Relaxed structures: CaZnPH

Films of CaZnPH with (11-20) faces were cut to different thicknesses. Each has the bulk's composition, and bare surfaces. Indices refer to the conventional cell of the ordered crystal (R-3m). The in-plane lattice was held at the bulk's, and all atoms relaxed.

The (11-20) surface of CaZnPH (R-3m), 4.0 Å film, relaxed in r2SCAN (VASP):
16
Lattice="9.8335 0.0172 0 -1.6446 6.7428 0 0 0 14.9895" pbc="T T F"
P 7.751 0.823 6.41
P 0.438 5.937 6.41
Ca 4.917 0.009 6.546
H 3.806 2.041 6.463
H 4.383 4.719 6.463
Ca -0.822 3.371 6.753
Zn 2.339 1.426 6.927
Zn 5.85 5.334 6.927
Zn 6.672 1.963 8.063
Zn 1.517 4.797 8.063
Ca 0 0 8.236
Ca 4.094 3.38 8.443
H 5.205 1.347 8.527
H 2.984 5.413 8.527
P 1.26 2.565 8.58
P 6.929 4.195 8.58

The (11-20) surface of CaZnPH (R-3m), 4.0 Å film, relaxed in PBEsol (VASP):
16
Lattice="9.693 -0.0017 0 -1.634 6.6992 0 0 0 14.9895" pbc="T T F"
P 7.656 0.794 6.394
P 0.403 5.903 6.394
Ca 4.846 -0.001 6.532
H 3.774 2.049 6.476
H 4.285 4.648 6.476
Ca -0.817 3.35 6.759
Zn 2.307 1.426 6.94
Zn 5.752 5.272 6.94
Zn 6.569 1.922 8.049
Zn 1.49 4.775 8.049
Ca 0 0 8.231
H 5.102 1.299 8.513
Ca 4.029 3.349 8.457
H 2.957 5.399 8.513
P 1.22 2.554 8.595
P 6.839 4.144 8.595

The (11-20) surface of CaZnPH (R-3m), 6.0 Å film, relaxed in r2SCAN (VASP):
24
Lattice="9.8335 0.0172 0 -1.6446 6.7428 0 0 0 16.9791" pbc="T T F"
P 7.707 0.865 6.384
P 0.482 5.895 6.384
Ca 4.917 0.009 6.455
H 3.714 2.064 6.465
H 4.475 4.696 6.465
Ca -0.822 3.371 6.576
Zn 2.283 1.355 6.87
Zn 5.906 5.405 6.87
Ca 0 0 8.49
H 5.131 1.252 8.49
Zn 6.865 1.566 8.49
P 1.224 2.695 8.49
Ca 4.094 3.38 8.49
P 6.965 4.065 8.49
Zn 1.324 5.194 8.49
H 3.058 5.508 8.49
Zn 2.283 1.355 10.109
Zn 5.906 5.405 10.109
Ca -0.822 3.371 10.404
Ca 4.917 0.009 10.524
H 3.714 2.064 10.514
H 4.475 4.696 10.514
P 7.707 0.865 10.595
P 0.482 5.895 10.595

The (11-20) surface of CaZnPH (R-3m), 6.0 Å film, relaxed in PBEsol (VASP):
24
Lattice="9.693 -0.0017 0 -1.634 6.6992 0 0 0 16.9791" pbc="T T F"
P 7.605 0.845 6.385
P 0.454 5.853 6.385
Ca 4.846 -0.001 6.468
H 3.685 2.065 6.475
H 4.374 4.633 6.475
Ca -0.817 3.35 6.591
Zn 2.256 1.349 6.891
Zn 5.803 5.349 6.891
Ca 0 0 8.49
H 5.027 1.213 8.49
Zn 6.768 1.528 8.49
P 1.19 2.692 8.49
Ca 4.029 3.349 8.49
P 6.869 4.005 8.49
Zn 1.291 5.17 8.49
H 3.032 5.484 8.49
Zn 2.256 1.349 10.088
Zn 5.803 5.349 10.088
Ca -0.817 3.35 10.388
Ca 4.846 -0.001 10.511
H 3.685 2.065 10.504
H 4.374 4.633 10.504
P 7.605 0.845 10.594
P 0.454 5.853 10.594

The (11-20) surface of CaZnPH (R-3m), 8.0 Å film, relaxed in r2SCAN (VASP):
32
Lattice="9.8335 0.0172 0 -1.6446 6.7428 0 0 0 18.9686" pbc="T T F"
P 7.725 0.839 6.388
P 0.464 5.921 6.388
Ca 4.917 0.009 6.48
H 3.756 2.043 6.476
H 4.433 4.717 6.476
Ca -0.822 3.371 6.618
Zn 2.301 1.384 6.896
Zn 5.888 5.376 6.896
Ca 0 0 8.358
Zn 6.869 1.655 8.429
Ca 4.094 3.38 8.446
Zn 1.32 5.105 8.429
H 5.189 1.262 8.502
P 1.224 2.679 8.493
P 6.965 4.081 8.493
H 3 5.498 8.502
Ca 4.917 0.009 10.523
P 7.787 0.709 10.476
Zn 2.142 1.734 10.539
H 3.822 2.127 10.467
H 4.367 4.633 10.467
Zn 6.047 5.026 10.539
P 0.402 6.051 10.476
Ca -0.822 3.371 10.611
Zn 6.71 2.005 12.073
Zn 1.478 4.755 12.073
Ca 0 0 12.35
H 5.255 1.346 12.493
Ca 4.094 3.38 12.489
H 2.934 5.414 12.493
P 1.286 2.55 12.58
P 6.903 4.21 12.58

The (11-20) surface of CaZnPH (R-3m), 8.0 Å film, relaxed in PBEsol (VASP):
32
Lattice="9.693 -0.0017 0 -1.634 6.6992 0 0 0 18.9686" pbc="T T F"
P 7.625 0.819 6.395
P 0.434 5.878 6.395
Ca 4.846 -0.001 6.491
H 3.721 2.046 6.478
H 4.338 4.651 6.478
Ca -0.817 3.35 6.649
Zn 2.27 1.381 6.908
Zn 5.789 5.316 6.908
Ca 0 0 8.366
Zn 6.763 1.621 8.432
Zn 1.296 5.076 8.432
H 5.079 1.232 8.498
P 1.192 2.666 8.508
Ca 4.029 3.349 8.458
P 6.866 4.032 8.508
H 2.98 5.466 8.498
Ca 4.846 -0.001 10.511
P 7.683 0.682 10.461
Zn 2.113 1.727 10.536
H 3.797 2.116 10.471
H 4.262 4.581 10.471
Zn 5.946 4.971 10.536
P 0.375 6.015 10.461
Ca -0.817 3.35 10.603
Zn 6.606 1.967 12.06
Zn 1.453 4.731 12.06
Ca 0 0 12.319
H 5.155 1.301 12.49
Ca 4.029 3.349 12.478
H 2.904 5.396 12.49
P 1.251 2.529 12.574
P 6.808 4.169 12.574

The (11-20) surface of CaZnPH (R-3m), 9.9 Å film, relaxed in r2SCAN (VASP):
40
Lattice="9.8335 0.0172 0 -1.6446 6.7428 0 0 0 20.9582" pbc="T T F"
P 7.722 0.845 6.375
P 0.467 5.915 6.375
Ca 4.917 0.009 6.45
H 3.744 2.05 6.453
H 4.445 4.71 6.453
Ca -0.822 3.371 6.587
Zn 2.296 1.376 6.873
Zn 5.892 5.384 6.873
Ca 0 0 8.392
Zn 6.866 1.625 8.435
Ca 4.094 3.38 8.437
Zn 1.323 5.135 8.435
H 5.168 1.268 8.473
P 1.224 2.688 8.475
P 6.965 4.072 8.475
H 3.021 5.492 8.473
Ca 4.917 0.009 10.479
P 7.767 0.734 10.479
Zn 2.117 1.661 10.479
H 3.762 2.13 10.479
Ca -0.822 3.371 10.479
H 4.427 4.63 10.479
Zn 6.072 5.099 10.479
P 0.422 6.026 10.479
H 5.168 1.268 12.485
Zn 6.866 1.625 12.523
P 1.224 2.688 12.483
Ca 4.094 3.38 12.521
P 6.965 4.072 12.483
Zn 1.323 5.135 12.523
H 3.021 5.492 12.485
Ca 0 0 12.566
Zn 2.296 1.376 14.085
Zn 5.892 5.384 14.085
Ca -0.822 3.371 14.371
Ca 4.917 0.009 14.508
H 3.744 2.05 14.506
H 4.445 4.71 14.506
P 7.722 0.845 14.583
P 0.467 5.915 14.583

The (11-20) surface of CaZnPH (R-3m), 9.9 Å film, relaxed in PBEsol (VASP):
40
Lattice="9.693 -0.0017 0 -1.634 6.6992 0 0 0 20.9582" pbc="T T F"
P 7.623 0.826 6.387
P 0.436 5.872 6.387
Ca 4.846 -0.001 6.468
H 3.71 2.051 6.468
H 4.349 4.646 6.468
Ca -0.817 3.35 6.622
Zn 2.268 1.368 6.906
Zn 5.791 5.329 6.906
Ca 0 0 8.412
Zn 6.763 1.59 8.443
Zn 1.296 5.108 8.443
H 5.062 1.236 8.476
P 1.192 2.677 8.495
Ca 4.029 3.349 8.455
P 6.867 4.02 8.495
H 2.997 5.461 8.476
Ca 4.846 -0.001 10.479
P 7.662 0.714 10.479
Zn 2.085 1.649 10.479
H 3.733 2.114 10.479
Ca -0.817 3.35 10.479
H 4.325 4.583 10.479
Zn 5.974 5.049 10.479
P 0.397 5.984 10.479
Ca 0 0 12.547
H 5.062 1.236 12.482
Zn 6.763 1.59 12.515
P 1.192 2.677 12.463
Ca 4.029 3.349 12.503
P 6.867 4.02 12.463
Zn 1.296 5.108 12.515
H 2.997 5.461 12.482
Zn 2.268 1.368 14.052
Zn 5.791 5.329 14.052
Ca -0.817 3.35 14.336
Ca 4.846 -0.001 14.49
H 3.71 2.051 14.49
H 4.349 4.646 14.49
P 7.623 0.826 14.571
P 0.436 5.872 14.571
